Relaxed structures from a DFT study of a Ge dangling bond (backed by three Ge) near the interface of Al2O3 on Ge(001)

They can include metastable forms and reference structures, such as a clean host or a free molecule. Learned potentials proposed many of the starting structures, and made any amorphous part.

A reaction's end (Al52Ge96H5O90, net moment 1 μB), relaxed in r2SCAN:
243
Lattice="11.3521 0 0 0 11.3521 0 0.9681 0.4424 29.8057" pbc="T T T"
O 8.532 8.729 0.082
Ge 5.057 10.537 0.431
Ge 2.091 1.938 0.546
Ge 4.413 4.224 0.486
Ge 7.49 1.415 0.691
Ge 10.69 4.79 0.688
Ge 1.107 6.53 0.832
Ge 7.476 7.417 0.819
Ge 9.887 9.691 0.873
Ge 3.388 0.286 1.888
Ge 5.982 2.915 1.921
Ge 0.357 2.995 1.977
Ge 3.123 5.75 1.957
Ge 8.881 5.783 2.026
Ge 5.873 8.78 1.998
Ge 0.258 8.462 2.07
Ge 8.798 0.057 2.188
Ge 1.775 10.108 3.221
Ge 10.309 1.53 3.409
Ge 7.365 4.391 3.354
Ge 4.502 7.248 3.351
Ge 4.653 1.573 3.505
Ge 1.812 4.314 3.483
Ge 7.366 9.997 3.55
Ge 10.2 7.186 3.585
Ge 0.39 0.114 4.791
Ge 8.821 2.964 4.783
Ge 5.97 5.841 4.782
Ge 3.103 8.674 4.768
Ge 6.005 0.119 4.917
Ge 3.199 2.933 4.919
Ge 0.335 5.735 4.866
Ge 8.799 8.619 4.958
Ge 1.715 7.234 6.239
Ge 4.537 10.044 6.248
Ge 1.756 1.513 6.292
Ge 7.44 1.555 6.278
Ge 4.596 4.416 6.264
Ge 10.238 4.351 6.254
Ge 7.37 7.191 6.307
Ge 10.277 10.079 6.252
Ge 8.863 0.139 7.687
Ge 0.299 2.944 7.674
Ge 6.005 2.981 7.68
Ge 3.152 5.823 7.662
Ge 8.829 5.774 7.678
Ge 0.297 8.632 7.677
Ge 5.955 8.644 7.681
Ge 3.162 11.448 7.7
Ge 4.582 1.541 9.103
Ge 10.256 1.552 9.123
Ge 1.722 4.388 9.084
Ge 7.431 4.369 9.105
Ge 4.55 7.233 9.095
Ge 10.225 7.21 9.113
Ge 1.72 10.046 9.085
Ge 7.402 10.066 9.089
Ge 3.108 2.929 10.506
Ge 8.824 2.954 10.537
Ge 6.003 5.817 10.461
Ge 11.666 5.803 10.537
Ge 3.114 8.634 10.497
Ge 8.798 8.638 10.527
Ge 6.025 11.507 10.539
Ge 11.689 11.481 10.498
Ge 4.574 4.388 11.815
Ge 10.266 4.34 11.95
Ge 4.523 10.074 11.868
Ge 10.239 10.107 11.88
Ge 1.699 1.516 12
Ge 7.449 1.557 12.015
Ge 7.359 7.208 11.951
Ge 1.71 7.265 11.969
Ge 3.186 5.773 13.249
Ge 5.942 3.037 13.305
Ge 8.837 5.775 13.32
Ge 5.879 8.665 13.299
Ge 11.631 8.761 13.347
Ge 3.151 11.427 13.388
Ge 8.963 11.509 13.413
Ge 11.565 2.858 13.455
Ge 1.811 4.311 14.633
Ge 7.362 10.09 14.598
Ge 4.655 1.49 14.724
Ge 4.476 7.209 14.749
Ge 10.198 7.304 14.682
Ge 7.453 4.328 14.771
Ge 1.643 10.156 14.911
Ge 10.127 1.629 15.147
Ge 11.77 5.877 15.824
Ge 6.457 0.494 15.976
Ge 6.26 6.062 15.983
Ge 8.561 8.577 16.026
Ge 3.11 2.791 16.099
Ge 2.773 8.362 16.147
Ge 7.926 2.482 16.369
Ge 0.565 0.442 16.562
O 7.465 7.242 16.671
O 1.492 7.06 16.822
H 11.045 5.182 16.99
O 1.766 1.913 17.083
O 6.367 3.144 17.37
O 9.097 9.504 17.379
H 5.955 11.526 17.372
O 3.575 9.131 17.461
O 3.578 3.554 17.641
O 5.77 5.854 17.713
O 8.695 2.328 18.053
O 11.705 11.001 18.08
O 6.467 9.158 18.191
Al 5.238 4.23 18.39
Al 6.589 7.352 18.54
Al 1.831 3.149 18.565
Al 0.984 6.761 18.584
Al 4.773 9.182 18.684
O 1.676 5.089 18.804
Al 7.035 2.412 18.972
O 11.399 3.06 18.975
Al 8.338 9.374 18.985
O 5.764 1.275 19.21
O 1.262 8.329 19.189
O 10.74 6.211 19.324
O 8.128 7.578 19.386
Al 11.687 9.782 19.379
Al 9.854 2.222 19.529
O 5.047 7.681 19.57
O 6.594 3.954 19.728
O 4.354 4.781 19.821
O 10.052 9.167 19.833
O 4.441 10.396 19.925
Al 11.186 4.58 20.027
O 7.691 10.656 20.046
O 2.481 3.01 20.218
Al 6.007 11.296 20.217
O 8.092 1.888 20.341
Al 2.697 4.926 20.328
Al 9.773 7.437 20.323
O 10.248 0.699 20.547
O 9.75 3.743 20.674
O 1.344 10.702 20.692
Al 5.607 4.429 21.132
O 2.942 6.576 21.079
Al 3.081 10.48 21.086
Al 8.531 0.316 21.346
O 1.046 4.965 21.279
Al 4.51 7.501 21.26
Al 11.604 0.448 21.646
Al 8.386 3.125 21.598
O 5.637 6.129 21.696
O 11.154 7.38 21.716
O 8.76 6.978 21.812
Al 2.705 2.396 21.869
Al 1.383 6.613 21.923
O 3.429 0.658 22.016
O 3.494 8.993 22.003
O 6.245 11.529 21.992
O 4.547 3.305 22.06
O 6.226 8.518 22.109
O 0.947 1.905 22.318
O 7.241 4.213 22.339
Al 7.056 6.983 22.278
O 8.796 1.677 22.569
O 8.483 10.344 22.678
Al 4.888 0.607 23.063
Al 10.021 7.109 23.051
Al 6.742 9.874 23.111
O 11.252 10.9 23.149
O 2.554 3.262 23.495
O 1.707 6.701 23.586
Al 4.276 3.468 23.809
Al 3.831 9.07 23.761
O 7.374 6.443 23.948
O 5.089 10.383 23.867
Al 0.876 2.702 24.046
Al 9.742 10.26 23.973
Al 7.09 4.59 24.099
O 10.365 5.791 24.227
O 9.991 8.465 24.17
O 4.807 1.837 24.314
Al 8.843 1.84 24.281
O 10.274 2.899 24.427
O 4.41 7.602 24.396
O 5.28 4.779 24.528
O 7.354 2.767 24.579
O 2.566 10.024 24.639
Al 1.029 10.923 24.552
Al 12.113 5.93 24.723
O 7.112 9.121 24.836
O 1.301 1.244 25.049
O 9.003 11.576 24.999
O 0.85 4.246 25.191
Al 9.915 4.406 25.387
Al 4.864 6.34 25.446
Al 7.61 7.467 25.371
O 11.195 10.083 25.577
O 8.137 4.721 25.674
Al 10.696 8.269 25.93
Al 5.154 1.48 26.057
O 11.999 6.992 26.136
O 6.554 11.737 26.18
Al 7.282 3.25 26.337
Al 6.396 9.98 26.271
O 9.018 7.649 26.398
Al 3.221 10.153 26.366
O 3.7 0.59 26.46
O 6.309 6.878 26.471
O 2.731 3.111 26.681
O 3.723 5.878 26.728
Al 8.368 11.685 26.74
Al 2.098 1.449 26.755
O 5.635 2.987 26.824
O 8.48 2.153 26.936
Al 0.881 3.842 26.969
O 2.726 8.518 26.972
O 4.855 9.603 26.958
O 10.42 4.06 27.051
O 1.673 10.983 27.226
Al 2.109 6.847 27.281
O 7.89 9.968 27.325
Al 11.243 10.585 27.433
O 11.908 2.166 27.486
Al 3.426 4.356 27.645
O 10.685 8.924 27.642
O 9.958 11.749 27.586
Al 10.115 2.278 27.773
O 1.722 5.095 27.903
Al 8.956 8.671 27.937
H 10.242 6.002 28.218
Al 6.367 6.824 28.279
Al 3.858 8.621 28.436
H 10.545 6.607 28.534
O 6.248 5.184 28.876
O 7.957 7.486 28.895
H 5.576 10.484 28.89
O 2.581 1.372 29.009
O 2.526 7.335 28.982
Al 2.118 11.049 28.995
O 5.211 7.775 29.072
O 11.756 10.79 29.302
O 9.611 2.615 29.445
O 3.948 3.778 29.383
O 3.289 9.937 29.454
O 7.345 0.723 29.67

A reaction's end (Al52Ge96H5O90, net moment 1 μB), relaxed in r2SCAN:
243
Lattice="11.3521 0 0 0 11.3521 0 0.9681 0.4424 29.8057" pbc="T T T"
O 8.422 8.766 0.041
Ge 4.414 4.262 0.438
Ge 5.055 10.546 0.414
Ge 2.074 1.94 0.504
Ge 7.496 1.423 0.677
Ge 10.604 4.869 0.725
Ge 1.073 6.546 0.796
Ge 9.772 9.638 0.771
Ge 7.104 7.009 0.864
H 6.042 5.842 1.117
Ge 3.368 0.295 1.87
Ge 0.318 3.028 1.907
Ge 6.005 2.969 1.911
Ge 3.094 5.766 1.947
Ge 5.922 8.796 1.947
Ge 0.205 8.491 2.032
Ge 8.877 5.867 2.091
Ge 8.811 0.044 2.168
Ge 1.749 10.115 3.184
Ge 4.485 7.303 3.302
Ge 10.295 1.553 3.367
Ge 1.775 4.322 3.439
Ge 7.396 4.404 3.368
Ge 4.647 1.604 3.459
Ge 7.356 10.018 3.52
Ge 10.201 7.239 3.602
Ge 5.946 5.862 4.748
Ge 0.376 0.133 4.764
Ge 8.821 2.966 4.796
Ge 3.079 8.687 4.754
Ge 5.992 0.143 4.893
Ge 3.177 2.955 4.887
Ge 0.329 5.754 4.862
Ge 8.784 8.652 4.965
Ge 4.58 4.436 6.231
Ge 10.236 4.365 6.247
Ge 1.709 7.246 6.229
Ge 4.523 10.063 6.22
Ge 10.265 10.108 6.239
Ge 1.747 1.529 6.265
Ge 7.429 1.56 6.268
Ge 7.35 7.203 6.282
Ge 8.852 0.153 7.692
Ge 0.3 2.959 7.669
Ge 5.99 2.999 7.661
Ge 3.147 5.836 7.657
Ge 8.816 5.789 7.666
Ge 0.287 8.65 7.667
Ge 5.942 8.661 7.666
Ge 3.152 11.465 7.686
Ge 4.574 1.555 9.086
Ge 10.251 1.568 9.113
Ge 1.722 4.4 9.076
Ge 7.42 4.381 9.088
Ge 4.545 7.247 9.083
Ge 10.217 7.224 9.098
Ge 1.714 10.06 9.07
Ge 7.393 10.072 9.079
Ge 6.016 0.165 10.531
Ge 3.109 2.942 10.505
Ge 8.817 2.969 10.531
Ge 5.999 5.83 10.456
Ge 11.66 5.815 10.528
Ge 3.109 8.647 10.492
Ge 8.792 8.649 10.524
Ge 11.685 11.494 10.493
Ge 4.575 4.399 11.811
Ge 10.265 4.35 11.939
Ge 7.357 7.216 11.945
Ge 4.52 10.083 11.861
Ge 10.239 10.115 11.872
Ge 1.702 1.523 11.99
Ge 7.446 1.564 12.003
Ge 1.708 7.272 11.958
Ge 3.185 5.78 13.248
Ge 5.946 3.045 13.305
Ge 8.84 5.785 13.318
Ge 5.877 8.672 13.3
Ge 11.631 8.768 13.345
Ge 11.568 2.868 13.449
Ge 3.15 11.434 13.389
Ge 8.96 11.517 13.41
Ge 1.813 4.316 14.632
Ge 7.365 10.093 14.594
Ge 4.66 1.494 14.72
Ge 4.479 7.213 14.746
Ge 10.203 7.31 14.68
Ge 7.464 4.331 14.764
Ge 1.645 10.156 14.906
Ge 10.135 1.636 15.133
Ge 11.772 5.88 15.827
Ge 6.454 0.487 15.979
Ge 6.271 6.065 15.985
Ge 8.565 8.581 16.025
Ge 3.118 2.796 16.099
Ge 2.774 8.359 16.154
Ge 7.914 2.483 16.385
Ge 0.575 0.448 16.567
O 7.479 7.24 16.661
O 1.498 7.058 16.823
H 11.045 5.183 16.99
O 1.775 1.915 17.082
O 6.383 3.143 17.366
O 9.104 9.511 17.373
H 5.948 11.529 17.377
O 3.584 9.13 17.459
O 3.593 3.552 17.638
O 5.782 5.854 17.711
O 8.706 2.321 18.055
O 11.716 11 18.078
O 6.474 9.149 18.183
Al 5.249 4.231 18.395
Al 1.841 3.151 18.571
Al 0.999 6.756 18.593
Al 6.597 7.351 18.553
Al 4.782 9.175 18.685
O 1.696 5.087 18.802
Al 7.053 2.41 18.984
O 11.409 3.058 18.975
Al 8.358 9.369 18.986
O 5.785 1.267 19.195
O 1.278 8.329 19.181
O 10.756 6.204 19.326
O 8.145 7.575 19.38
Al 11.702 9.781 19.384
Al 9.868 2.212 19.541
O 5.057 7.678 19.575
O 6.602 3.954 19.717
O 4.366 4.778 19.823
O 10.068 9.158 19.826
O 4.455 10.399 19.914
Al 11.197 4.575 20.036
O 7.708 10.651 20.038
O 2.493 3.006 20.218
Al 6.025 11.29 20.209
Al 2.712 4.923 20.336
Al 9.791 7.431 20.328
O 8.105 1.888 20.351
O 10.257 0.687 20.55
O 9.769 3.732 20.684
O 1.354 10.699 20.689
Al 5.627 4.422 21.136
O 2.958 6.571 21.087
Al 3.094 10.479 21.078
O 1.061 4.962 21.278
Al 4.53 7.497 21.274
Al 8.53 11.656 21.361
Al 8.414 3.111 21.62
Al 11.609 0.435 21.657
O 5.66 6.122 21.691
O 11.168 7.374 21.721
O 8.779 6.963 21.804
Al 2.718 2.384 21.869
Al 1.398 6.609 21.933
O 3.452 0.653 22.002
O 3.506 8.993 21.986
O 6.278 11.537 21.976
O 4.567 3.293 22.052
O 6.249 8.509 22.101
O 0.96 1.892 22.319
O 7.262 4.204 22.335
Al 7.078 6.974 22.281
O 8.821 1.661 22.579
O 8.497 10.328 22.682
Al 4.914 0.603 23.046
Al 10.032 7.09 23.058
Al 6.762 9.854 23.123
O 11.262 10.877 23.155
O 2.575 3.244 23.49
O 1.716 6.695 23.594
Al 3.842 9.071 23.743
Al 4.298 3.453 23.805
O 5.105 10.376 23.841
O 7.415 6.437 23.947
Al 9.754 10.234 23.99
Al 0.897 2.686 24.055
Al 7.118 4.582 24.1
O 10.382 5.767 24.226
O 9.98 8.435 24.186
O 4.831 1.822 24.303
Al 8.864 1.824 24.295
O 4.431 7.588 24.327
O 10.292 2.886 24.437
O 5.308 4.769 24.501
O 7.374 2.756 24.575
O 2.578 10.007 24.63
Al 1.035 10.901 24.563
Al 12.127 5.913 24.73
O 7.135 9.119 24.839
O 9.017 11.559 25.003
O 1.314 1.222 25.051
O 0.881 4.227 25.185
Al 9.933 4.393 25.402
Al 4.889 6.341 25.395
Al 7.663 7.469 25.375
O 11.197 10.054 25.58
O 8.153 4.706 25.681
Al 5.169 1.454 26.045
Al 10.696 8.237 25.971
O 12.01 6.961 26.15
O 6.575 11.721 26.185
Al 7.292 3.234 26.335
Al 6.433 9.961 26.295
O 3.719 0.561 26.445
O 6.319 6.885 26.417
O 9.037 7.643 26.443
Al 3.239 10.132 26.357
O 2.776 3.08 26.655
O 3.756 5.866 26.67
Al 8.391 11.665 26.748
Al 2.126 1.427 26.76
O 5.635 2.972 26.804
O 8.5 2.142 26.932
Al 0.932 3.829 26.964
O 2.759 8.49 26.952
O 4.875 9.59 26.953
O 10.462 4.046 27.054
O 1.691 10.953 27.217
Al 2.15 6.811 27.259
O 7.917 9.954 27.346
Al 11.26 10.557 27.437
O 11.945 2.158 27.491
Al 3.515 4.329 27.596
O 9.989 11.743 27.574
O 10.726 8.892 27.671
Al 10.148 2.268 27.76
O 1.805 5.069 27.874
Al 8.989 8.67 28.061
Al 6.362 6.794 28.21
Al 3.886 8.607 28.421
O 6.074 5.135 28.704
O 7.969 7.371 28.844
H 5.562 10.525 28.864
O 2.611 1.338 28.978
O 2.558 7.313 28.965
O 5.253 7.776 29.045
Al 2.124 11.019 28.991
H 10.983 5.033 29.163
O 11.763 10.788 29.298
O 9.627 2.598 29.434
O 3.952 3.74 29.375
O 3.297 9.907 29.451
O 7.313 0.772 29.665

A reaction's end (Al52Ge96H5O90, net moment 1 μB), relaxed in HSE06:
243
Lattice="11.3521 0 0 0 11.3521 0 0.9681 0.4424 29.8057" pbc="T T T"
O 8.541 8.728 0.084
Ge 2.081 1.943 0.55
Ge 4.401 4.23 0.489
Ge 5.043 10.534 0.454
Ge 7.476 1.42 0.684
Ge 10.69 4.81 0.713
Ge 1.11 6.548 0.834
Ge 7.479 7.432 0.812
Ge 9.885 9.698 0.864
Ge 3.376 0.292 1.899
Ge 5.975 2.922 1.921
Ge 0.36 3.007 1.989
Ge 3.119 5.756 1.964
Ge 8.871 5.799 2.036
Ge 5.88 8.785 2.01
Ge 0.256 8.478 2.074
Ge 8.799 0.07 2.18
Ge 1.773 10.116 3.229
Ge 10.308 1.537 3.411
Ge 7.359 4.396 3.357
Ge 4.504 7.253 3.356
Ge 4.649 1.581 3.509
Ge 1.812 4.325 3.491
Ge 10.199 7.197 3.588
Ge 7.373 10.009 3.553
Ge 0.388 0.121 4.797
Ge 8.819 2.971 4.784
Ge 5.969 5.846 4.788
Ge 3.103 8.68 4.772
Ge 6.006 0.128 4.919
Ge 3.199 2.942 4.925
Ge 0.334 5.745 4.869
Ge 8.801 8.631 4.964
Ge 1.715 7.241 6.244
Ge 1.755 1.521 6.296
Ge 7.44 1.563 6.282
Ge 4.597 4.422 6.272
Ge 10.236 4.358 6.256
Ge 7.37 7.199 6.309
Ge 4.539 10.051 6.25
Ge 10.278 10.087 6.26
Ge 8.861 0.145 7.693
Ge 0.298 2.952 7.677
Ge 6.005 2.987 7.686
Ge 3.151 5.829 7.667
Ge 8.829 5.781 7.681
Ge 0.298 8.638 7.683
Ge 5.955 8.651 7.685
Ge 3.163 11.455 7.703
Ge 4.582 1.546 9.109
Ge 10.255 1.559 9.127
Ge 1.722 4.394 9.089
Ge 7.432 4.375 9.11
Ge 4.55 7.239 9.1
Ge 10.226 7.215 9.118
Ge 1.722 10.052 9.089
Ge 7.403 10.07 9.095
Ge 6.027 0.16 10.546
Ge 3.107 2.933 10.512
Ge 8.823 2.958 10.543
Ge 6.004 5.823 10.465
Ge 11.666 5.808 10.544
Ge 3.113 8.637 10.503
Ge 8.798 8.64 10.533
Ge 11.691 11.488 10.5
Ge 4.575 4.393 11.818
Ge 4.525 10.076 11.873
Ge 10.242 10.112 11.881
Ge 1.7 1.52 12.005
Ge 7.451 1.56 12.023
Ge 10.269 4.341 11.955
Ge 7.361 7.209 11.959
Ge 1.709 7.269 11.977
Ge 5.943 3.042 13.31
Ge 3.186 5.773 13.254
Ge 8.84 5.775 13.327
Ge 5.879 8.665 13.305
Ge 11.633 8.768 13.354
Ge 3.153 11.43 13.391
Ge 8.969 11.513 13.415
Ge 11.563 2.857 13.461
Ge 1.807 4.312 14.638
Ge 7.367 10.094 14.594
Ge 4.652 1.498 14.726
Ge 10.194 7.312 14.687
Ge 7.453 4.329 14.779
Ge 4.477 7.207 14.754
Ge 1.653 10.156 14.917
Ge 10.129 1.625 15.154
Ge 11.776 5.892 15.83
Ge 6.461 0.501 15.969
Ge 6.262 6.064 15.996
Ge 8.553 8.579 16.034
Ge 3.103 2.791 16.107
Ge 2.782 8.359 16.156
Ge 7.926 2.487 16.375
Ge 0.575 0.439 16.561
O 7.455 7.252 16.67
O 1.507 7.064 16.819
H 11.054 5.211 17.008
O 1.764 1.91 17.082
O 6.368 3.144 17.375
O 9.091 9.499 17.383
H 5.965 11.508 17.36
O 3.592 9.12 17.463
O 3.574 3.547 17.645
O 5.783 5.85 17.721
O 8.697 2.337 18.048
O 11.709 10.989 18.069
O 6.472 9.157 18.207
Al 5.243 4.224 18.397
Al 6.594 7.354 18.547
Al 1.833 3.149 18.569
Al 0.982 6.755 18.582
Al 4.779 9.178 18.691
O 1.678 5.088 18.8
Al 7.036 2.403 18.968
O 11.401 3.061 18.975
Al 8.346 9.367 18.99
O 5.784 1.249 19.198
O 1.253 8.322 19.179
O 10.741 6.204 19.323
O 8.135 7.573 19.387
Al 11.69 9.778 19.373
Al 9.854 2.225 19.531
O 5.053 7.679 19.574
O 6.584 3.934 19.735
O 4.354 4.779 19.822
O 10.058 9.159 19.831
O 4.447 10.391 19.929
Al 11.187 4.577 20.023
O 7.705 10.649 20.053
O 2.481 3.012 20.221
Al 6.021 11.281 20.216
O 8.101 1.882 20.333
Al 2.696 4.925 20.324
Al 9.779 7.432 20.324
O 10.258 0.703 20.55
O 9.749 3.74 20.666
O 1.351 10.695 20.689
Al 5.604 4.427 21.134
O 2.939 6.574 21.077
Al 3.088 10.475 21.088
O 1.049 4.961 21.269
Al 4.51 7.495 21.26
Al 8.543 11.666 21.343
Al 11.615 0.443 21.644
Al 8.382 3.123 21.588
O 5.637 6.127 21.694
O 11.15 7.366 21.713
O 8.759 6.98 21.815
Al 2.712 2.394 21.87
Al 1.379 6.603 21.918
O 3.435 0.654 22.01
O 3.501 8.989 22.006
O 6.244 11.514 21.989
O 4.545 3.304 22.06
O 6.228 8.509 22.113
O 0.959 1.896 22.319
O 7.242 4.216 22.328
Al 7.057 6.978 22.278
O 8.795 1.679 22.559
O 8.487 10.344 22.674
Al 10.022 7.104 23.05
Al 4.889 0.597 23.058
Al 6.745 9.87 23.103
O 11.265 10.895 23.148
O 2.56 3.252 23.497
O 1.693 6.69 23.579
Al 4.281 3.457 23.807
Al 3.84 9.065 23.763
O 7.371 6.437 23.947
O 5.095 10.376 23.864
Al 0.882 2.695 24.044
Al 9.752 10.255 23.959
Al 7.089 4.586 24.089
O 10.363 5.788 24.227
O 9.998 8.463 24.163
O 4.81 1.826 24.306
Al 8.851 1.837 24.271
O 10.282 2.893 24.411
O 4.402 7.594 24.403
O 5.279 4.771 24.527
O 7.357 2.763 24.55
O 2.575 10.025 24.639
Al 1.035 10.92 24.555
Al 12.106 5.928 24.723
O 7.109 9.114 24.829
O 1.304 1.241 25.047
O 9.015 11.57 24.979
O 0.848 4.243 25.185
Al 9.917 4.392 25.373
Al 4.86 6.331 25.45
Al 7.601 7.462 25.367
O 11.201 10.076 25.572
O 8.14 4.706 25.655
Al 10.691 8.266 25.921
Al 5.16 1.468 26.049
O 12 6.996 26.129
O 6.562 11.729 26.159
Al 7.29 3.231 26.304
Al 6.394 9.977 26.257
O 9.012 7.646 26.387
Al 3.223 10.159 26.365
O 3.698 0.597 26.463
O 6.306 6.873 26.471
O 2.721 3.116 26.697
O 3.717 5.877 26.734
Al 8.377 11.672 26.71
Al 2.094 1.452 26.751
O 5.658 2.964 26.81
O 8.498 2.139 26.885
O 4.854 9.612 26.949
Al 12.224 3.841 26.962
O 10.415 4.054 27.037
O 2.727 8.524 26.973
O 1.67 10.988 27.218
Al 2.106 6.856 27.279
O 7.889 9.967 27.308
Al 11.241 10.579 27.424
O 11.901 2.166 27.475
O 10.672 8.921 27.629
O 9.956 11.741 27.572
Al 3.391 4.372 27.659
Al 10.11 2.27 27.756
O 1.703 5.105 27.897
Al 8.947 8.668 27.919
H 10.221 5.97 28.222
Al 6.359 6.831 28.28
Al 3.852 8.627 28.433
H 10.514 6.574 28.553
O 6.24 5.201 28.895
O 7.95 7.5 28.896
H 5.568 10.466 28.916
O 2.557 1.376 29.026
O 2.522 7.336 28.982
Al 2.112 11.053 28.986
O 5.205 7.785 29.063
O 11.753 10.777 29.289
O 9.575 2.607 29.415
O 3.936 3.784 29.392
O 3.282 9.944 29.444
O 7.317 0.727 29.704
